Relaxed structures from a DFT study of an adatom of O on free-standing monolayer ZrNCl (β)

They can include metastable forms and reference structures, such as a clean host or a free molecule. Learned potentials proposed many of the starting structures, and made any amorphous part.

A slab (Cl54N54OZr54), relaxed in HSE06:
163
Lattice="16.2183 9.3637 0 -16.2183 9.3637 0 0 0 22" pbc="T T F"
Cl 14.396 8.345 7.828
Cl -3.633 2.125 7.903
Cl -0.033 2.102 7.93
Cl -9.008 5.21 7.949
Cl -5.413 5.222 7.948
Cl 5.4 5.195 7.948
Cl 9.019 5.213 7.941
Cl -7.218 8.334 7.948
Cl -3.611 8.328 7.946
Cl 0.001 8.312 7.949
Cl 3.604 8.306 7.948
Cl 7.204 8.322 7.941
Cl 10.805 8.35 7.936
Cl -5.412 11.446 7.94
Cl -1.798 11.416 7.933
Cl 1.816 11.422 7.945
Cl 5.411 11.433 7.945
Cl -9.021 11.451 7.948
Cl 8.989 11.47 7.935
Cl 0.021 14.543 7.938
Cl 3.631 14.545 7.945
Cl -3.597 14.56 7.931
Cl 3.572 2.071 7.969
Cl -1.813 5.213 7.956
Cl 1.791 5.187 7.959
Cl -10.822 8.328 7.957
Cl 1.785 17.666 7.967
Zr 14.33 10.427 9.613
Zr 7.21 4.166 9.743
Zr -5.418 7.3 9.748
Zr 5.412 7.273 9.746
Zr 9.029 7.29 9.734
Zr 12.676 7.328 9.738
Zr -7.213 10.42 9.746
Zr -3.611 10.4 9.744
Zr 0.007 10.389 9.75
Zr 3.608 10.388 9.748
Zr 7.192 10.404 9.745
Zr 10.752 10.444 9.733
Zr -5.391 13.545 9.732
Zr -1.799 13.469 9.733
Zr -0.022 16.569 9.716
Zr -7.223 4.182 9.751
Zr -3.62 4.193 9.758
Zr -0.02 4.162 9.761
Zr 3.596 4.155 9.759
Zr -9.016 7.294 9.752
Zr -1.805 7.29 9.753
Zr 1.804 7.273 9.752
Zr -14.418 10.4 9.784
Zr -10.82 10.406 9.758
Zr 1.824 13.497 9.755
Zr 5.41 13.522 9.753
Zr 3.605 16.63 9.762
N -0.032 0.03 10.201
N -1.835 3.135 10.216
N 1.785 3.109 10.21
N 5.401 3.124 10.198
N -5.418 3.156 10.202
N -10.803 6.238 10.202
N -0.004 6.242 10.201
N 3.606 6.231 10.2
N 7.222 6.245 10.187
N -7.215 6.257 10.201
N -3.615 6.269 10.201
N 10.859 6.275 10.17
N 1.807 9.349 10.199
N 5.406 9.349 10.195
N -12.626 9.37 10.205
N -9.015 9.376 10.199
N -5.417 9.375 10.194
N -1.806 9.363 10.197
N 8.984 9.366 10.19
N 12.52 9.457 10.173
N -7.201 12.502 10.186
N -3.615 12.471 10.187
N 0.015 12.456 10.195
N 3.628 12.46 10.199
N 7.209 12.485 10.199
N -1.807 15.501 10.169
N 1.85 15.55 10.201
N 15.014 8.722 10.619
N 3.591 4.148 11.907
N -7.223 4.178 11.907
N -3.626 4.205 11.915
N -0.01 4.176 11.911
N 7.208 4.164 11.893
N -12.587 7.289 11.91
N -9.011 7.299 11.906
N -5.419 7.304 11.904
N -1.803 7.287 11.907
N 1.808 7.273 11.905
N 5.413 7.269 11.898
N 9.029 7.284 11.883
N 12.649 7.33 11.865
N -14.436 10.383 11.909
N -10.82 10.408 11.907
N -7.213 10.424 11.897
N -3.608 10.404 11.899
N 0.004 10.382 11.905
N 3.609 10.383 11.904
N 7.196 10.405 11.901
N 10.778 10.427 11.905
N -5.397 13.549 11.881
N -1.794 13.494 11.9
N 1.819 13.469 11.911
N 5.409 13.524 11.908
N 0.111 16.528 11.944
O -1.873 1.208 11.977
Zr 5.404 3.122 12.349
Zr 7.222 6.241 12.336
Zr 10.841 6.263 12.313
Zr 5.407 9.35 12.349
Zr -5.415 9.383 12.347
Zr 8.996 9.366 12.341
Zr 12.589 9.393 12.295
Zr -7.201 12.504 12.335
Zr -3.602 12.488 12.339
Zr -1.76 15.589 12.303
Zr -5.43 3.144 12.355
Zr 1.789 3.102 12.357
Zr -1.827 3.217 12.376
Zr -10.801 6.244 12.356
Zr 3.608 6.231 12.351
Zr -7.217 6.259 12.355
Zr -3.622 6.279 12.355
Zr 0.004 6.257 12.353
Zr -12.624 9.359 12.358
Zr -9.014 9.379 12.351
Zr -1.805 9.367 12.35
Zr 1.807 9.353 12.353
Zr 0.007 12.462 12.353
Zr 3.618 12.459 12.356
Zr 7.201 12.486 12.352
Zr 1.86 15.548 12.367
Zr -0.045 18.641 12.364
Cl -0.037 2.049 14.128
Cl -3.631 2.103 14.145
Cl 5.41 5.197 14.145
Cl 9.026 5.216 14.132
Cl 7.222 8.314 14.143
Cl 10.845 8.341 14.112
Cl 14.402 8.364 14.101
Cl -9.009 11.459 14.146
Cl -5.406 11.469 14.141
Cl -3.585 14.601 14.113
Cl 3.594 2.081 14.153
Cl -9.009 5.212 14.157
Cl -5.422 5.225 14.158
Cl -1.81 5.227 14.17
Cl 1.795 5.19 14.154
Cl -10.808 8.334 14.16
Cl -7.212 8.345 14.153
Cl -3.613 8.336 14.155
Cl 0.003 8.314 14.156
Cl 3.613 8.304 14.152
Cl -1.808 11.429 14.152
Cl 1.811 11.41 14.16
Cl 5.41 11.43 14.156
Cl 8.996 11.452 14.153
Cl 0.002 14.514 14.162
Cl 3.633 14.544 14.172
Cl 1.788 17.689 14.158

A slab (Cl54N54OZr54), relaxed in HSE06:
163
Lattice="16.2183 9.3637 0 -16.2183 9.3637 0 0 0 22" pbc="T T F"
Cl -3.585 2.073 7.795
Cl -0.004 2.067 7.803
Cl 3.599 2.081 7.776
Cl -9.01 5.207 7.76
Cl -5.393 5.194 7.768
Cl -1.797 5.175 7.783
Cl 1.801 5.198 7.768
Cl 5.408 5.207 7.755
Cl 9.02 5.211 7.756
Cl -14.433 8.332 7.804
Cl -10.819 8.329 7.768
Cl -7.202 8.321 7.756
Cl -3.594 8.313 7.76
Cl 0.001 8.327 7.76
Cl 3.602 8.335 7.756
Cl 7.21 8.335 7.754
Cl 10.827 8.333 7.772
Cl 14.426 8.331 7.815
Cl -9.007 11.448 7.756
Cl -5.398 11.446 7.754
Cl -1.794 11.452 7.762
Cl 1.799 11.465 7.768
Cl 5.399 11.463 7.76
Cl 9.018 11.453 7.762
Cl -3.591 14.578 7.772
Cl 0 14.591 7.795
Cl 3.58 14.589 7.783
Zr 1.802 1.044 9.604
Zr -3.591 4.148 9.587
Zr -7.204 4.167 9.563
Zr 0.005 4.158 9.585
Zr 3.608 4.167 9.563
Zr 7.211 4.167 9.553
Zr -12.618 7.294 9.585
Zr -9.006 7.287 9.558
Zr -5.398 7.276 9.56
Zr -1.797 7.28 9.565
Zr 1.805 7.289 9.558
Zr 5.406 7.293 9.552
Zr 9.009 7.29 9.557
Zr 12.615 7.287 9.585
Zr -10.808 10.41 9.563
Zr -7.203 10.404 9.552
Zr -3.6 10.4 9.556
Zr 0.004 10.409 9.563
Zr 3.6 10.42 9.56
Zr 7.204 10.415 9.556
Zr 10.809 10.414 9.567
Zr 14.436 10.389 9.633
Zr -5.403 13.526 9.557
Zr -1.798 13.523 9.567
Zr 1.794 13.548 9.587
Zr 5.404 13.536 9.565
Zr -0.006 16.676 9.633
N -5.402 3.127 10.021
N 1.808 3.131 10.028
N 5.412 3.128 10.006
N -10.806 6.248 10.01
N -7.202 6.244 10.005
N -3.596 6.232 10.016
N 7.209 6.25 9.999
N 10.813 6.246 10.011
N 0.005 6.25 10.01
N 3.608 6.252 10.002
N -12.606 9.369 10.028
N -9.003 9.367 10.002
N -5.4 9.359 10.001
N -1.797 9.365 10.007
N 1.804 9.373 10.005
N 5.402 9.376 10.001
N 9.005 9.371 10.005
N 12.607 9.369 10.04
N -7.204 12.487 9.999
N -3.603 12.481 10.005
N 0.004 12.491 10.021
N 3.596 12.502 10.016
N 7.209 12.494 10.007
N -1.804 15.601 10.041
N 0.013 0.011 10.075
N -1.79 3.095 10.06
N 1.782 15.634 10.06
N -7.208 4.167 11.715
N -3.597 4.156 11.737
N 0.004 4.183 11.722
N 3.623 4.18 11.714
N 7.218 4.17 11.704
N -12.597 7.28 11.722
N -8.999 7.288 11.707
N -5.399 7.281 11.711
N -1.8 7.287 11.715
N 1.809 7.295 11.707
N 5.411 7.296 11.703
N 9.007 7.289 11.707
N 12.607 7.282 11.741
N -10.79 10.416 11.714
N -7.198 10.407 11.703
N -3.602 10.398 11.708
N 0.002 10.406 11.715
N 3.603 10.416 11.711
N 7.201 10.413 11.708
N 10.788 10.416 11.721
N -5.405 13.524 11.707
N -1.806 13.503 11.721
N 1.798 13.54 11.737
N 5.408 13.53 11.715
N 1.836 1.063 11.761
N 14.409 10.369 11.819
N -0.037 16.662 11.818
Zr -5.411 3.132 12.174
Zr -1.79 3.12 12.205
Zr 1.822 3.149 12.181
Zr 5.419 3.132 12.16
Zr -10.802 6.248 12.162
Zr -7.204 6.248 12.158
Zr -3.598 6.243 12.166
Zr 7.207 6.249 12.151
Zr 10.798 6.238 12.158
Zr 0.007 6.253 12.162
Zr 3.612 6.257 12.155
Zr -12.584 9.372 12.181
Zr -8.997 9.368 12.155
Zr -5.403 9.36 12.153
Zr -1.799 9.363 12.159
Zr 1.806 9.369 12.158
Zr 5.402 9.374 12.153
Zr 8.99 9.37 12.156
Zr 12.565 9.376 12.166
Zr -7.206 12.485 12.151
Zr -3.611 12.469 12.156
Zr 0.004 12.48 12.174
Zr 3.604 12.495 12.166
Zr 7.206 12.493 12.159
Zr -1.819 15.562 12.167
Zr 1.804 15.622 12.205
Zr 0.049 0.031 12.297
Cl 3.653 2.113 13.975
Cl 0.084 2.256 13.993
Cl -9.004 5.208 13.961
Cl -5.41 5.21 13.967
Cl -1.803 5.222 13.973
Cl 1.83 5.245 13.962
Cl 5.424 5.22 13.957
Cl 9.01 5.206 13.955
Cl -14.225 8.313 13.993
Cl -10.764 8.331 13.962
Cl -7.196 8.329 13.957
Cl -3.603 8.327 13.96
Cl 0.005 8.33 13.961
Cl 3.612 8.336 13.957
Cl 7.204 8.331 13.955
Cl 10.772 8.32 13.973
Cl -5.405 11.442 13.956
Cl -1.807 11.434 13.965
Cl 1.804 11.442 13.967
Cl 5.407 11.449 13.96
Cl 12.588 11.443 13.992
Cl -8.989 11.455 13.957
Cl 8.996 11.45 13.965
Cl -3.63 14.537 13.973
Cl -0.017 14.548 13.993
Cl 3.618 14.56 13.973
Cl 14.038 8.109 14.246
O 15.436 8.915 14.221

A slab (Cl54N54OZr54, charge -1, net moment 1 μB), relaxed in HSE06:
163
Lattice="16.2183 9.3637 0 -16.2183 9.3637 0 0 0 22" pbc="T T F"
Cl -3.588 2.074 7.736
Cl -9.004 5.2 7.693
Cl -5.393 5.199 7.7
Cl -1.796 5.192 7.722
Cl 1.795 5.177 7.736
Cl 5.382 5.185 7.719
Cl 8.996 5.198 7.702
Cl -10.831 8.334 7.73
Cl -7.209 8.333 7.698
Cl -3.598 8.335 7.701
Cl -0.001 8.336 7.707
Cl 3.589 8.317 7.708
Cl 7.196 8.317 7.699
Cl 10.82 8.326 7.718
Cl -9.032 11.446 7.717
Cl 5.395 11.445 7.7
Cl 9.019 11.44 7.699
Cl -5.404 11.459 7.706
Cl -1.795 11.473 7.722
Cl 1.791 11.465 7.721
Cl -3.586 14.582 7.733
Cl 3.586 14.579 7.732
Cl 0.003 2.078 7.762
Cl 3.578 2.066 7.761
Cl -14.416 8.324 7.77
Cl 0.002 14.596 7.763
Cl -1.799 17.686 7.76
Zr -7.199 4.158 9.503
Zr -3.594 4.154 9.527
Zr -0.003 4.156 9.55
Zr 7.19 4.155 9.521
Zr -9.003 7.283 9.508
Zr -5.398 7.287 9.505
Zr -1.801 7.294 9.514
Zr 1.795 7.286 9.522
Zr 5.389 7.274 9.515
Zr 8.998 7.279 9.508
Zr 12.614 7.289 9.545
Zr -10.835 10.399 9.549
Zr -7.215 10.408 9.513
Zr -3.601 10.422 9.516
Zr -0.002 10.425 9.526
Zr 3.596 10.412 9.516
Zr 7.206 10.399 9.504
Zr 10.821 10.402 9.524
Zr -5.412 13.53 9.518
Zr 5.41 13.523 9.51
Zr -1.777 1.024 9.592
Zr 3.581 4.14 9.553
Zr -12.613 7.285 9.554
Zr -14.452 10.377 9.618
Zr -1.795 13.557 9.555
Zr 1.797 13.552 9.553
Zr 0.003 16.689 9.617
N -7.194 6.24 9.942
N -5.404 9.373 9.949
N 5.397 9.361 9.949
N 9.006 9.361 9.949
N 7.217 12.478 9.942
N -0.009 0.004 10.007
N -5.401 3.12 9.959
N -1.799 3.118 10
N 1.785 3.1 10.027
N 5.391 3.116 9.984
N -10.787 6.23 9.953
N -3.599 6.246 9.953
N 3.59 6.232 9.97
N 7.19 6.236 9.953
N 10.789 6.237 9.955
N -0.004 6.261 9.961
N -12.627 9.359 10.024
N -9.014 9.366 9.961
N -1.802 9.382 9.958
N 1.795 9.374 9.961
N 12.615 9.364 9.996
N -7.22 12.487 9.956
N -3.601 12.502 9.97
N -0.001 12.504 9.989
N 3.599 12.492 9.965
N -1.798 15.631 10.024
N 1.803 15.624 10.027
N -7.208 4.163 11.653
N -3.618 4.176 11.675
N -0.007 4.203 11.678
N 3.596 4.161 11.701
N 7.2 4.161 11.671
N -12.56 7.255 11.677
N -8.984 7.28 11.651
N -5.403 7.293 11.653
N -1.809 7.304 11.66
N 1.801 7.297 11.669
N 5.395 7.283 11.663
N 8.984 7.281 11.654
N 12.568 7.268 11.671
N -10.801 10.404 11.697
N -7.203 10.408 11.661
N -3.606 10.414 11.665
N -0.002 10.415 11.676
N 3.603 10.403 11.665
N 7.199 10.4 11.652
N 10.788 10.412 11.673
N -5.419 13.52 11.665
N -1.806 13.535 11.703
N 1.808 13.525 11.703
N 5.422 13.509 11.655
N -14.419 10.387 11.812
N 14.394 10.414 11.771
N 0.009 16.651 11.8
Zr -5.413 3.126 12.115
Zr 5.401 3.12 12.138
Zr -10.783 6.229 12.108
Zr -7.197 6.243 12.097
Zr 3.594 6.245 12.121
Zr 7.195 6.242 12.107
Zr 10.789 6.241 12.11
Zr -3.606 6.255 12.107
Zr -0.007 6.26 12.115
Zr -8.997 9.36 12.114
Zr -5.404 9.37 12.103
Zr -1.805 9.376 12.112
Zr 1.798 9.372 12.115
Zr 5.4 9.362 12.103
Zr 8.995 9.361 12.104
Zr -7.215 12.486 12.111
Zr -3.611 12.494 12.121
Zr -0.001 12.497 12.142
Zr 3.613 12.482 12.118
Zr 7.214 12.479 12.098
Zr -1.813 3.14 12.154
Zr 1.785 3.122 12.177
Zr -12.595 9.349 12.182
Zr 12.585 9.364 12.151
Zr -1.815 15.624 12.176
Zr 1.824 15.607 12.184
Zr -0.031 0.017 12.428
Cl -8.988 5.192 13.91
Cl -5.422 5.22 13.915
Cl 5.412 5.217 13.929
Cl 8.993 5.202 13.918
Cl -1.842 5.276 13.924
Cl 1.812 5.257 13.936
Cl -10.675 8.31 13.927
Cl -7.183 8.325 13.911
Cl -3.613 8.339 13.914
Cl -0.006 8.338 13.922
Cl 3.605 8.332 13.92
Cl 7.187 8.325 13.912
Cl 10.71 8.322 13.919
Cl -5.413 11.441 13.919
Cl -1.812 11.435 13.932
Cl 1.808 11.427 13.932
Cl 5.417 11.428 13.913
Cl -8.987 11.452 13.928
Cl 8.985 11.451 13.914
Cl -3.652 14.53 13.934
Cl 3.679 14.473 13.929
Cl -3.67 2.12 13.951
Cl -0.072 2.411 13.998
Cl 14.03 8.227 14.003
Cl -12.573 11.466 13.974
Cl 0.003 14.534 13.974
Cl -13.858 8.051 14.102
O 0.324 18.349 14.307

A slab (Cl54N54OZr54, charge -1, net moment 1 μB), relaxed in HSE06:
163
Lattice="16.2183 9.3637 0 -16.2183 9.3637 0 0 0 22" pbc="T T F"
Cl 7.207 8.329 7.749
Cl -0.007 2.062 7.8
Cl 3.595 2.076 7.774
Cl -5.397 5.189 7.765
Cl -1.8 5.17 7.781
Cl 1.797 5.193 7.763
Cl 5.404 5.202 7.752
Cl 9.016 5.205 7.754
Cl -10.823 8.324 7.765
Cl -7.206 8.316 7.753
Cl -3.598 8.308 7.755
Cl -0.002 8.321 7.756
Cl 3.599 8.329 7.753
Cl 10.823 8.327 7.768
Cl 14.422 8.326 7.812
Cl -9.011 11.443 7.75
Cl -5.402 11.44 7.75
Cl -1.797 11.447 7.76
Cl 9.015 11.447 7.76
Cl 12.63 11.432 7.789
Cl 1.796 11.459 7.763
Cl 5.396 11.457 7.756
Cl -3.595 14.573 7.767
Cl -0.003 14.585 7.791
Cl 3.578 14.583 7.781
Cl 7.205 14.565 7.754
Cl 1.782 17.691 7.799
Zr 1.798 1.036 9.613
Zr -3.595 4.142 9.595
Zr -7.209 4.164 9.571
Zr 0.004 4.154 9.593
Zr 3.603 4.164 9.572
Zr 7.206 4.159 9.562
Zr -12.622 7.29 9.593
Zr -9.011 7.28 9.566
Zr -5.399 7.271 9.569
Zr -1.802 7.277 9.574
Zr 1.8 7.282 9.566
Zr 5.405 7.287 9.561
Zr 9.005 7.287 9.566
Zr 12.611 7.279 9.594
Zr -10.81 10.405 9.572
Zr -7.208 10.4 9.561
Zr -3.604 10.392 9.565
Zr 0.003 10.404 9.571
Zr 3.595 10.416 9.569
Zr 7.199 10.407 9.565
Zr 10.808 10.409 9.575
Zr 14.431 10.387 9.641
Zr -5.404 13.521 9.566
Zr -1.802 13.519 9.575
Zr 1.791 13.541 9.595
Zr 5.403 13.531 9.574
Zr -0.006 16.67 9.64
N 1.807 3.12 10.029
N 5.403 3.123 10.007
N -10.815 6.242 10.011
N -7.203 6.244 10.006
N -3.596 6.223 10.017
N -0.004 6.245 10.011
N 7.208 6.239 10
N 10.803 6.241 10.011
N 3.607 6.251 10.003
N -12.607 9.369 10.029
N -9.004 9.357 10.003
N -5.41 9.354 10.001
N -1.797 9.365 10.008
N 1.803 9.363 10.006
N 5.393 9.37 10.002
N 9.004 9.371 10.005
N 12.608 9.359 10.04
N -7.206 12.486 9.999
N -3.604 12.471 10.005
N -0.005 12.485 10.021
N 3.596 12.501 10.017
N 7.209 12.484 10.008
N 10.807 12.485 10.021
N -1.803 15.603 10.04
N 0.003 0.005 10.076
N -1.791 3.097 10.06
N 1.784 15.622 10.059
N -3.597 4.157 11.744
N -0.005 4.178 11.729
N 3.621 4.17 11.722
N 7.216 4.17 11.712
N -9 7.287 11.715
N -5.409 7.276 11.718
N -1.8 7.277 11.723
N 1.808 7.294 11.715
N 5.401 7.29 11.711
N 9.006 7.278 11.715
N 12.607 7.282 11.748
N -10.799 10.411 11.722
N -7.199 10.396 11.711
N -3.603 10.398 11.715
N -0.007 10.4 11.722
N 3.603 10.405 11.718
N 7.201 10.413 11.715
N 10.778 10.411 11.727
N -5.415 13.519 11.714
N -1.806 13.492 11.728
N 1.798 13.539 11.744
N 5.399 13.525 11.722
N 9.01 13.521 11.722
N 3.621 16.634 11.729
N 1.834 1.062 11.768
N 14.41 10.36 11.825
N -0.045 16.657 11.824
Zr -5.412 3.127 12.173
Zr -1.795 3.114 12.205
Zr 1.816 3.145 12.182
Zr 5.417 3.126 12.16
Zr -10.803 6.243 12.161
Zr -7.209 6.241 12.158
Zr -3.603 6.24 12.166
Zr 0.006 6.248 12.162
Zr 3.607 6.249 12.156
Zr 7.202 6.246 12.151
Zr -12.589 9.364 12.181
Zr -9.002 9.365 12.155
Zr -5.404 9.355 12.153
Zr -1.803 9.356 12.159
Zr 1.801 9.366 12.158
Zr 5.401 9.368 12.153
Zr 8.986 9.363 12.156
Zr 12.561 9.373 12.164
Zr -7.211 12.478 12.151
Zr -3.616 12.467 12.155
Zr 0.004 12.474 12.173
Zr 3.6 12.487 12.166
Zr 7.202 12.49 12.159
Zr -5.421 15.596 12.157
Zr -1.824 15.555 12.164
Zr 1.8 15.619 12.204
Zr -16.172 9.388 12.294
Cl 3.649 2.108 13.986
Cl 0.081 2.253 14.005
Cl -9.008 5.202 13.975
Cl -5.414 5.205 13.979
Cl -1.807 5.217 13.984
Cl 1.826 5.241 13.976
Cl 5.42 5.215 13.969
Cl 9.007 5.2 13.966
Cl -14.226 8.308 14.006
Cl -10.767 8.325 13.974
Cl -7.2 8.323 13.967
Cl -3.606 8.322 13.973
Cl 0.001 8.325 13.973
Cl 3.609 8.331 13.967
Cl 7.201 8.326 13.969
Cl 10.77 8.315 13.984
Cl -5.408 11.437 13.967
Cl -1.81 11.429 13.975
Cl 1.801 11.436 13.981
Cl 5.404 11.443 13.972
Cl 8.993 11.445 13.975
Cl 12.585 11.438 14.006
Cl -8.992 11.45 13.97
Cl -3.633 14.532 13.986
Cl -0.02 14.545 14.004
Cl 3.615 14.554 13.984
O -0.785 18.268 14.228
Cl 14.032 8.103 14.251

A slab (Cl54N54OZr54, charge -2), relaxed in HSE06:
163
Lattice="16.2183 9.3637 0 -16.2183 9.3637 0 0 0 22" pbc="T T F"
Cl -8.997 5.194 7.549
Cl 8.991 5.194 7.549
Cl -0.003 8.344 7.549
Cl -3.586 2.07 7.62
Cl -0.003 2.105 7.624
Cl 3.58 2.07 7.62
Cl -5.392 5.188 7.567
Cl -1.804 5.188 7.585
Cl 1.798 5.188 7.585
Cl 5.386 5.188 7.566
Cl -14.4 8.313 7.624
Cl -10.829 8.331 7.585
Cl -7.212 8.322 7.552
Cl -3.604 8.325 7.552
Cl 3.598 8.325 7.552
Cl 7.207 8.322 7.552
Cl 10.823 8.332 7.585
Cl 14.394 8.314 7.624
Cl -9.036 11.439 7.566
Cl -5.411 11.448 7.552
Cl 5.405 11.449 7.552
Cl 9.03 11.439 7.567
Cl -1.8 11.469 7.566
Cl 1.794 11.469 7.566
Cl -3.594 14.576 7.585
Cl -0.003 14.592 7.62
Cl 3.589 14.576 7.585
Zr -3.582 4.14 9.415
Zr 3.576 4.14 9.414
Zr -7.191 4.151 9.378
Zr -0.003 4.159 9.418
Zr 7.185 4.151 9.378
Zr -12.621 7.287 9.418
Zr -9.006 7.278 9.373
Zr -5.398 7.277 9.372
Zr -1.803 7.293 9.373
Zr 1.797 7.293 9.373
Zr 5.392 7.277 9.372
Zr 9 7.278 9.373
Zr 12.615 7.287 9.418
Zr -10.848 10.396 9.414
Zr -7.223 10.4 9.372
Zr -3.606 10.419 9.372
Zr -0.003 10.429 9.378
Zr 3.6 10.419 9.372
Zr 7.218 10.4 9.372
Zr 10.842 10.396 9.415
Zr -5.418 13.524 9.373
Zr 5.412 13.524 9.373
Zr -1.797 13.56 9.414
Zr 1.791 13.56 9.414
Zr -1.753 1.012 9.511
Zr 1.747 1.012 9.511
Zr -0.003 16.708 9.511
N -0.003 0.002 9.809
N -5.396 3.115 9.841
N 5.39 3.115 9.841
N -10.784 6.226 9.81
N -7.195 6.234 9.808
N -3.599 6.238 9.82
N 3.594 6.238 9.82
N 7.189 6.234 9.807
N 10.778 6.226 9.81
N -0.003 6.28 9.81
N -9.022 9.362 9.82
N -5.409 9.365 9.804
N -1.804 9.384 9.807
N 1.799 9.384 9.807
N 5.403 9.365 9.804
N 9.016 9.361 9.82
N -7.228 12.478 9.807
N -3.606 12.496 9.82
N -0.003 12.502 9.841
N 3.6 12.496 9.82
N 7.222 12.478 9.808
N -1.79 3.114 9.889
N 1.784 3.114 9.889
N -12.632 9.356 9.889
N 12.627 9.356 9.889
N -1.805 15.625 9.889
N 1.799 15.625 9.889
N -7.205 4.16 11.528
N -0.003 4.234 11.532
N 7.2 4.16 11.528
N -12.556 7.249 11.532
N 12.55 7.249 11.531
N -8.987 7.279 11.517
N -5.405 7.288 11.519
N -1.813 7.31 11.517
N 1.807 7.31 11.517
N 5.399 7.288 11.519
N 8.981 7.278 11.517
N -7.21 10.4 11.519
N -3.612 10.407 11.519
N -0.003 10.412 11.528
N 3.606 10.407 11.519
N 7.204 10.401 11.519
N -5.428 13.507 11.517
N 5.421 13.507 11.517
N -3.613 4.172 11.561
N 3.608 4.172 11.561
N -10.804 10.407 11.561
N 10.798 10.407 11.561
N -1.81 13.517 11.561
N 1.804 13.517 11.561
N -1.825 1.053 11.709
N 1.82 1.054 11.708
N -0.003 16.624 11.708
Zr -5.403 3.12 11.998
Zr -1.796 3.127 12.047
Zr 1.791 3.127 12.047
Zr 5.398 3.12 11.998
Zr -10.794 6.232 11.968
Zr -7.201 6.24 11.964
Zr 7.195 6.24 11.964
Zr 10.788 6.231 11.968
Zr -3.603 6.251 11.975
Zr -0.003 6.269 11.968
Zr 3.597 6.251 11.974
Zr -12.618 9.356 12.047
Zr -9.009 9.358 11.974
Zr -5.409 9.365 11.959
Zr -1.807 9.376 11.964
Zr 1.801 9.376 11.964
Zr 5.403 9.365 11.959
Zr 9.003 9.358 11.975
Zr 12.612 9.356 12.047
Zr -7.22 12.48 11.964
Zr -3.615 12.486 11.974
Zr -0.003 12.493 11.998
Zr 3.609 12.486 11.974
Zr 7.214 12.48 11.964
Zr -1.813 15.613 12.047
Zr 1.807 15.613 12.047
Zr -0.003 0.001 12.704
Cl -8.992 5.192 13.782
Cl -5.428 5.228 13.795
Cl 5.422 5.228 13.794
Cl 8.986 5.191 13.782
Cl -1.852 5.323 13.798
Cl 1.847 5.323 13.798
Cl -10.689 8.307 13.799
Cl -7.188 8.324 13.78
Cl -3.618 8.345 13.78
Cl -0.003 8.349 13.782
Cl 3.612 8.345 13.78
Cl 7.182 8.324 13.78
Cl 10.682 8.306 13.798
Cl -5.422 11.426 13.78
Cl -1.816 11.417 13.794
Cl 1.81 11.417 13.794
Cl 5.415 11.427 13.78
Cl -8.983 11.451 13.794
Cl 8.977 11.451 13.795
Cl -3.687 14.466 13.798
Cl 3.68 14.467 13.799
Cl -3.681 2.125 13.861
Cl 3.676 2.126 13.861
Cl -0.002 2.638 13.906
Cl -13.941 8.049 13.906
Cl 13.932 8.046 13.906
Cl -0.003 14.481 13.861
O -0.005 0.003 14.451
